Relaxed structures from a DFT study of the reaction SiH3Cl(g) → SiH2Cl* + H* (dissociative adsorption) at two top atoms that surface each other across a trough (bare Si and bare Si) on otherwise H-covered Si(110)

They can include metastable forms and reference structures, such as a clean host or a free molecule. Learned potentials proposed many of the starting structures, and made any amorphous part.

A slab (ClH25Si61), relaxed in r2SCAN+rVV10 with the first 24 atoms held:
87
Lattice="11.5311 0 0 0 10.8716 0 0 0 27.5" pbc="T T F"
H 0 0.499 6
H 3.844 0.499 6
H 7.687 0.499 6
H 1.922 3.578 6
H 5.766 3.578 6
H 9.609 3.578 6
H 0 5.934 6
H 3.844 5.934 6
H 7.687 5.934 6
H 1.922 9.014 6
H 5.766 9.014 6
H 9.609 9.014 6
Si 0 1.359 7.217
Si 3.844 1.359 7.217
Si 7.687 1.359 7.217
Si 1.922 2.718 7.217
Si 5.766 2.718 7.217
Si 9.609 2.718 7.217
Si 0 6.795 7.217
Si 3.844 6.795 7.217
Si 7.687 6.795 7.217
Si 1.922 8.154 7.217
Si 5.766 8.154 7.217
Si 9.609 8.154 7.217
Si 0.003 -0.001 9.131
Si 1.923 4.078 9.13
Si 5.762 4.089 9.116
Si 9.612 4.077 9.131
Si 0.002 5.439 9.134
Si 3.839 5.444 9.136
Si 7.69 5.436 9.129
Si 1.92 9.509 9.133
Si 5.765 9.51 9.134
Si 9.612 9.514 9.131
Si 3.841 10.865 9.125
Si 7.687 10.867 9.129
Si 3.834 1.353 11.044
Si 7.691 1.356 11.049
Si 5.76 2.701 11.015
Si 9.617 2.709 11.045
Si 7.684 6.804 11.04
Si 9.61 8.156 11.05
Si 0.008 1.349 11.057
Si 1.921 2.723 11.054
Si 0.006 6.798 11.056
Si 3.84 6.786 11.068
Si 1.931 8.159 11.058
Si 5.755 8.156 11.057
Si 5.731 4.156 12.872
Si 3.846 10.844 12.949
Si 1.945 4.099 12.96
Si 9.618 4.081 12.951
Si 0.008 5.441 12.979
Si 7.702 5.441 12.954
Si 1.927 9.465 13.019
Si 5.757 9.47 13.013
Si 9.614 9.506 12.981
Si 0.016 10.849 12.973
Si 7.669 10.845 12.956
Si 3.82 5.525 13.057
Si 5.754 2.587 14.584
Si 0.004 1.355 14.875
Si 3.796 1.358 14.875
Si 7.72 1.368 14.874
Si 1.899 2.738 14.877
Si 9.63 2.726 14.868
Si 0.032 6.809 14.889
Si 7.66 6.812 14.857
Si 2.036 8.045 14.906
Si 5.655 8.047 14.895
Si 9.613 8.122 14.881
Si 3.851 6.553 15.179
H 5.678 3.873 15.836
H 7.712 5.879 16.039
H 3.926 0.508 16.094
H 7.596 0.543 16.113
H 11.528 0.507 16.106
H 1.9 3.576 16.111
H 9.613 3.584 16.093
H 11.512 5.908 16.083
H 1.952 8.966 16.086
H 5.764 8.959 16.081
H 9.589 9.003 16.09
Si 5.877 4.088 17.367
H 7.173 3.449 17.671
H 5.813 5.523 17.669
Cl 4.37 3.064 18.263

A slab (ClH25Si61), relaxed in r2SCAN+rVV10 with the first 24 atoms held:
87
Lattice="11.5311 0 0 0 10.8716 0 0 0 27.5" pbc="T T F"
H 0 0.499 6
H 3.844 0.499 6
H 7.687 0.499 6
H 1.922 3.578 6
H 5.766 3.578 6
H 9.609 3.578 6
H 0 5.934 6
H 3.844 5.934 6
H 7.687 5.934 6
H 1.922 9.014 6
H 5.766 9.014 6
H 9.609 9.014 6
Si 0 1.359 7.217
Si 3.844 1.359 7.217
Si 7.687 1.359 7.217
Si 1.922 2.718 7.217
Si 5.766 2.718 7.217
Si 9.609 2.718 7.217
Si 0 6.795 7.217
Si 3.844 6.795 7.217
Si 7.687 6.795 7.217
Si 1.922 8.154 7.217
Si 5.766 8.154 7.217
Si 9.609 8.154 7.217
Si 3.845 -0.001 9.132
Si 7.688 0 9.133
Si 1.923 4.076 9.13
Si 5.766 4.078 9.124
Si 9.609 4.078 9.13
Si 0.001 5.433 9.129
Si 3.845 5.433 9.125
Si 7.688 5.436 9.13
Si 1.922 9.513 9.132
Si 5.766 9.512 9.134
Si 9.61 9.514 9.13
Si 0.001 10.87 9.13
Si 0.002 1.359 11.047
Si 1.924 2.715 11.049
Si 5.767 2.717 11.04
Si 9.611 2.718 11.048
Si 0 6.791 11.048
Si 3.844 6.794 11.042
Si 7.689 6.796 11.048
Si 1.921 8.15 11.05
Si 9.611 8.153 11.047
Si 3.846 1.356 11.054
Si 7.689 1.361 11.053
Si 5.766 8.154 11.058
Si 0.001 0.003 12.969
Si 7.693 0.004 12.976
Si 1.92 4.069 12.97
Si 5.77 4.083 12.96
Si 9.612 4.075 12.968
Si 0.002 5.434 12.969
Si 3.842 5.425 12.961
Si 7.693 5.437 12.966
Si 1.92 9.508 12.97
Si 5.77 9.515 12.982
Si 9.614 9.514 12.965
Si 3.842 10.867 12.976
Si 5.758 2.681 14.816
Si 3.848 6.825 14.82
Si 0 1.368 14.883
Si 3.839 1.369 14.891
Si 7.687 1.379 14.893
Si 1.92 2.713 14.889
Si 9.612 2.715 14.885
Si 0 6.798 14.881
Si 7.702 6.801 14.877
Si 1.925 8.135 14.888
Si 5.772 8.132 14.895
Si 9.617 8.15 14.876
H 3.861 0.488 16.096
H 7.671 0.508 16.108
H 11.526 0.49 16.093
H 1.919 3.597 16.094
H 9.622 3.597 16.092
H 7.726 5.922 16.087
H 11.522 5.925 16.095
H 1.94 9.009 16.1
H 5.756 8.992 16.117
H 9.615 9.022 16.091
H 5.378 5.389 17.382
H 7.175 3.772 17.68
Si 5.934 4.333 18.255
Cl 4.547 2.821 18.418
H 6.185 4.864 19.613
